Relaxed crystal structures

WI2Cl2 (C2/m), relaxed in r2SCAN+U+rVV10:
{"group": "C2/m", "cell": {"a": 9.188, "b": 8.229, "c": 4.039, "beta": 91.57}, "sites": [["W", "2a", 0, 0, 0], ["I", "4i", 0.212, 0, 0.5073], ["Cl", "4g", 0, 0.2839, 0]]}

WOI3 (P42/mnm), relaxed in r2SCAN+U+rVV10:
{"group": "P4_2/mnm", "cell": {"a": 12.692, "c": 3.785}, "sites": [["W", "4f", 0.116, 0.116, 0], ["O", "4g", 0.1112, 0.1112, 0.5], ["I", "4g", 0.1075, -0.1075, 0], ["I", "8i", 0.3272, 0.109, 0]]}

WI3 (P63/mcm), relaxed in r2SCAN+U+rVV10:
{"group": "P6_3/mcm", "cell": {"a": 7.135, "c": 6.752}, "sites": [["W", "2b", 0, 0, 0], ["I", "6g", 0.3167, 0, 0.25]]}

WICl2 (Cmcm), relaxed in r2SCAN+U+rVV10:
{"group": "Cmcm", "cell": {"a": 11.098, "b": 6.856, "c": 6.338}, "sites": [["W", "4a", 0, 0, 0], ["I", "4c", 0, 0.3377, 0.25], ["Cl", "8g", 0.1511, -0.1308, 0.25]]}

WICl2 (Cmcm), relaxed in r2SCAN+U+rVV10:
{"group": "Cmcm", "cell": {"a": 11.04, "b": 6.756, "c": 6.673}, "sites": [["W", "4a", 0, 0, 0], ["I", "4c", 0, 0.3374, 0.25], ["Cl", "8g", 0.1477, -0.1284, 0.25]]}

WHI2 (Cmcm), relaxed in r2SCAN+U+rVV10:
{"group": "Cmcm", "cell": {"a": 13.532, "b": 5.859, "c": 5.796}, "sites": [["W", "4a", 0, 0, 0], ["H", "4c", 0, 0.202, 0.25], ["I", "8g", 0.1412, -0.2496, 0.25]]}

W2HI5 (Amm2), relaxed in r2SCAN+U+rVV10:
{"group": "Amm2", "cell": {"a": 6.347, "b": 12.38, "c": 7.134}, "sites": [["W", "4c", 0.2276, 0, 0], ["H", "2a", 0, 0, 0.1725], ["I", "4d", 0, 0.1643, -0.1786], ["I", "2b", 0.5, 0, -0.3101], ["I", "4e", 0.5, 0.1519, 0.1749]]}

WIF2 (Cmcm), relaxed in r2SCAN+U+rVV10:
{"group": "Cmcm", "cell": {"a": 9.408, "b": 6.907, "c": 6.185}, "sites": [["W", "4a", 0, 0, 0], ["I", "4c", 0, 0.3385, 0.25], ["F", "8g", 0.1304, -0.1004, 0.25]]}

NbWI2Cl4 (P-1), relaxed in r2SCAN+U+rVV10:
{"group": "P-1", "cell": {"a": 6.132, "b": 6.509, "c": 6.628, "alpha": 64.89, "beta": 82.77, "gamma": 83.55}, "sites": [["Nb", "1a", 0, 0, 0], ["W", "1d", 0.5, 0, 0], ["I", "2i", 0.2502, 0.6655, 0.3368], ["Cl", "2i", 0.2125, 0.2929, 0.0154], ["Cl", "2i", 0.2902, 0.9732, 0.7171]]}

W2I3Cl3 (P-62m), relaxed in r2SCAN+U+rVV10:
{"group": "P-62m", "cell": {"a": 6.995, "c": 6.376}, "sites": [["W", "2e", 0, 0, 0.2475], ["Cl", "3f", 0.2748, 0, 0], ["I", "3g", 0.673, 0, 0.5]]}

W2I3Cl3 (P-62m), relaxed in r2SCAN+U+rVV10:
{"group": "P-62m", "cell": {"a": 6.942, "c": 6.758}, "sites": [["W", "2e", 0, 0, 0.2412], ["Cl", "3f", 0.2726, 0, 0], ["I", "3g", 0.6817, 0, 0.5]]}

WHICl (P21/m), relaxed in r2SCAN+U+rVV10:
{"group": "P2_1/m", "cell": {"a": 5.256, "b": 5.764, "c": 7.13, "beta": 111.87}, "sites": [["W", "2a", 0, 0, 0], ["H", "2e", 0.2277, 0.25, 0.0009], ["I", "2e", -0.1093, 0.25, 0.2983], ["Cl", "2e", -0.3544, 0.25, -0.2428]]}

WICl2 (Amm2), relaxed in HSE06+D3:
{"group": "Amm2", "cell": {"a": 5.94, "b": 10.884, "c": 6.83}, "sites": [["W", "4c", 0.2276, 0, 0], ["I", "2a", 0, 0, 0.348], ["Cl", "4d", 0, 0.1644, -0.1308], ["I", "2b", 0.5, 0, -0.3306], ["Cl", "4e", 0.5, 0.1501, 0.1253]]}
